Relaxed structures: Sc3Ir2Co

The amount of Zr in Sc3Ir2Co was varied, by putting it in place of one Sc atom (next to 1 Co and 7 Ir) in cells of 36 and 12 atoms. In each cell the atoms and the lattice relaxed.

Zr substituting for Sc (next to 1 Co and 7 Ir) in Sc3Ir2Co (P-3m1), 5.56% Zr, spin-polarized, relaxed in PBEsol:
{"group": "P31m", "cell": {"a": 7.758, "c": 10.951}, "sites": [["Co", "1a", 0, 0, 0.1697], ["Co", "2b", "1/3", "2/3", 0.167], ["Co", "3c", 0, 0.6673, 0.8332], ["Ir", "1a", 0, 0, 0.6679], ["Ir", "2b", "1/3", "2/3", 0.6685], ["Ir", "3c", 0, 0.3326, 0.4996], ["Ir", "3c", 0, 0.3333, 0.9997], ["Ir", "3c", 0, 0.6674, 0.3317], ["Sc", "1a", 0, 0, 0.9174], ["Sc", "2b", "1/3", "2/3", 0.4138], ["Sc", "2b", "1/3", "2/3", 0.9174], ["Sc", "3c", 0, 0.3334, 0.754], ["Sc", "3c", 0, 0.3361, 0.2449], ["Sc", "3c", 0, 0.6648, 0.588], ["Sc", "3c", 0, 0.667, 0.0818], ["Zr", "1a", 0, 0, 0.4129]]}

Zr substituting for Sc (next to 1 Co and 7 Ir) in Sc3Ir2Co (P-3m1), 16.7% Zr, spin-polarized, relaxed in PBEsol:
12
Lattice="4.4992 0 0 -2.2496 3.8964 0 0 0 10.9854" pbc="T T T"
Ir 0 0 0.011
Sc 0 2.598 0.908
Co 2.25 1.299 1.835
Sc 0 0 2.693
Ir 0 2.598 3.654
Sc 2.25 1.299 4.491
Ir 0 0 5.507
Zr 0 2.598 6.446
Ir 2.25 1.299 7.332
Sc 0 0 8.331
Co 0 2.598 9.111
Sc 2.25 1.299 10.102
